Relaxed crystal structures

CaZnS2 (P3m1), relaxed in r2SCAN:
{"group": "P3m1", "cell": {"a": 3.95, "c": 6.505}, "sites": [["Ca", "1a", 0, 0, 0], ["S", "1b", "1/3", "2/3", 0.2123], ["Zn", "1b", "1/3", "2/3", 0.5531], ["S", "1c", "2/3", "1/3", 0.7012]]}

SrZnS2 (Pnma), relaxed in r2SCAN:
{"group": "Pnma", "cell": {"a": 7.023, "b": 3.911, "c": 13.247}, "sites": [["Sr", "4c", 0.6787, 0.75, 0.3646], ["Zn", "4c", 0.2171, 0.25, 0.3698], ["S", "4c", 0.2704, 0.75, 0.4609], ["S", "4c", 0.9517, 0.25, 0.2658]]}

ScZnPS (P3m1), relaxed in r2SCAN:
{"group": "P3m1", "cell": {"a": 3.805, "c": 6.166}, "sites": [["Sc", "1a", 0, 0, 0], ["S", "1b", "1/3", "2/3", 0.2198], ["Zn", "1b", "1/3", "2/3", 0.5954], ["P", "1c", "2/3", "1/3", 0.7435]]}

LiZn2ScS4 (P-3m1), relaxed in r2SCAN:
{"group": "P-3m1", "cell": {"a": 3.744, "c": 12.509}, "sites": [["Sc", "1a", 0, 0, 0], ["Li", "1b", 0, 0, 0.5], ["S", "2d", "1/3", "2/3", 0.1117], ["Zn", "2d", "1/3", "2/3", 0.2965], ["S", "2d", "2/3", "1/3", 0.3692]]}

LiZn2ScS4 (P3m1), relaxed in r2SCAN:
{"group": "P3m1", "cell": {"a": 3.778, "c": 12.735}, "sites": [["Sc", "1a", 0, 0, 0], ["S", "1b", "1/3", "2/3", 0.1052], ["Zn", "1b", "1/3", "2/3", 0.2933], ["S", "1c", "2/3", "1/3", 0.3499], ["Zn", "1c", "2/3", "1/3", 0.5384], ["S", "1b", "1/3", "2/3", 0.5976], ["Li", "1b", "1/3", "2/3", 0.7808], ["S", "1c", "2/3", "1/3", 0.8829]]}

LiZn2ScS4 (R3m), relaxed in r2SCAN:
{"group": "R3m", "cell": {"a": 3.77, "c": 38.603}, "sites": [["Sc", "3a", 0, 0, 0], ["S", "3a", 0, 0, 0.3703], ["Zn", "3a", 0, 0, 0.4289], ["S", "3a", 0, 0, 0.7876], ["Li", "3a", 0, 0, 0.1568], ["S", "3a", 0, 0, 0.217], ["Zn", "3a", 0, 0, 0.57], ["S", "3a", 0, 0, 0.6318]]}

LiZn2ScS4 (R-3m), relaxed in r2SCAN:
{"group": "R-3m", "cell": {"a": 3.743, "c": 37.561}, "sites": [["Sc", "3a", 0, 0, 0], ["Li", "3b", 0, 0, 0.5], ["S", "6c", 0, 0, 0.2961], ["Zn", "6c", 0, 0, 0.2345], ["S", "6c", 0, 0, 0.1231]]}

CaZnS2 (Cmc21), relaxed in r2SCAN:
{"group": "Cmc2_1", "cell": {"a": 3.753, "b": 12.882, "c": 6.839}, "sites": [["Ca", "4a", 0, 0.6098, 0.69], ["Zn", "4a", 0, 0.1281, 0.2206], ["S", "4a", 0, 0.7235, 0.2991], ["S", "4a", 0, 0.0119, 0.9644]]}

LiZn2ScS4 (P-3m1), relaxed in r2SCANh:
{"group": "P-3m1", "cell": {"a": 3.744, "c": 12.504}, "sites": [["Sc", "1a", 0, 0, 0], ["Li", "1b", 0, 0, 0.5], ["S", "2d", "1/3", "2/3", 0.1115], ["Zn", "2d", "1/3", "2/3", 0.2966], ["S", "2d", "2/3", "1/3", 0.3692]]}
